Relaxed surfaces of Ti4Mg3N7 (R3)

Miller indices refer to the conventional cell with roughly a = 8.0 Å, c = 7.4 Å. A slab's termination, or an adsorbate's site, needn't be the most stable one. Unless it was free, the lattice is the bulk crystal's, which may come from another functional.

A (12-32) slab (15 Mg, 35 N and 20 Ti atoms), relaxed in r2SCAN with the first 14 atoms held:
70
Lattice="6.7321 0 0 1.3386 9.4191 0 0 0 23.3428" pbc="T T F"
N 4.048 1.341 11.611
N 2.729 5.334 11.606
Ti 4.706 6.05 11.63
Mg 2.029 7.392 11.649
Mg 2.012 0.657 11.674
Mg 6.066 2.033 11.673
N 1.383 2.761 11.684
Ti 3.389 3.351 11.681
N 5.374 4.087 11.669
Ti 7.371 4.703 11.665
N 6.682 6.689 11.72
N 4.128 8.026 11.736
Ti 6.046 8.777 11.658
N 8.026 9.396 11.669
Mg 3.351 3.351 7.337
N 5.382 3.984 7.324
Mg 7.384 4.723 7.347
Mg 2.028 0.628 7.357
N 4.139 1.265 7.428
N 1.27 2.642 7.434
N 6.726 6.793 7.364
N 4.072 7.971 7.352
Ti 6.006 2.146 7.494
N 2.746 5.475 7.455
N 8.028 9.329 7.468
Ti 4.684 6.104 7.563
Ti 1.985 7.381 7.567
Ti 6.089 8.749 7.571
N 6.078 1.99 9.445
Ti 1.359 2.683 9.43
N 2.013 0.711 9.543
Mg 5.401 4.032 9.516
Ti 2.653 5.289 9.539
N 4.678 6.035 9.51
N 2.01 7.405 9.47
N 6.079 8.799 9.522
Ti 0.051 0.032 9.58
Ti 3.956 1.36 9.552
N 3.309 3.336 9.572
N 0.761 4.662 9.601
Mg 6.733 6.692 9.559
Mg 4.029 8.09 9.565
N 0.701 4.685 13.738
N 6.095 8.696 13.741
Mg 4.063 1.331 13.77
Ti 1.338 2.775 13.763
N 3.33 3.347 13.816
Mg 5.396 4.034 13.789
Mg 2.687 5.407 13.809
N 4.738 6.109 13.836
N 1.997 7.436 13.803
Ti 4.043 8.07 13.796
Ti 8.053 9.34 13.775
N 2.003 0.64 13.865
N 6.129 1.977 13.879
Ti 6.795 6.733 13.862
Ti 2.04 0.686 15.787
Ti 6.044 1.998 15.785
Ti 3.428 3.399 15.788
Ti 4.701 6.062 15.798
N 0.059 0.103 15.904
N 1.368 2.615 15.862
N 6.654 6.671 15.881
N 4.046 8.066 15.867
N 4.035 1.406 15.986
N 5.333 3.97 15.96
Mg 0.693 4.686 15.97
N 2.838 5.299 16.038
Mg 2.02 7.363 15.988
Mg 6.066 8.755 15.977
